Relaxed surfaces of InPLi (P63/mmc)

Miller indices refer to the conventional cell with roughly a = 4.1 Å, c = 17.6 Å. A slab's termination, or an adsorbate's site, needn't be the most stable one. Unless it was free, the lattice is the bulk crystal's, which may come from another functional.

A (0001) slab (4 In, 4 Li and 4 P atoms), relaxed in r2SCAN:
12
Lattice="4.0666 0 0 -2.0333 3.5218 0 0 0 30.2763" pbc="T T F"
Li 0 2.348 7.269
P 2.033 1.174 8.13
In 0 0 9.361
In 0 0 12.154
P 2.033 1.174 13.353
Li 0 2.348 14.34
Li 2.033 1.174 15.937
P 0 2.348 16.923
In 0 0 18.122
In 0 0 20.916
P 0 2.348 22.146
Li 2.033 1.174 23.008
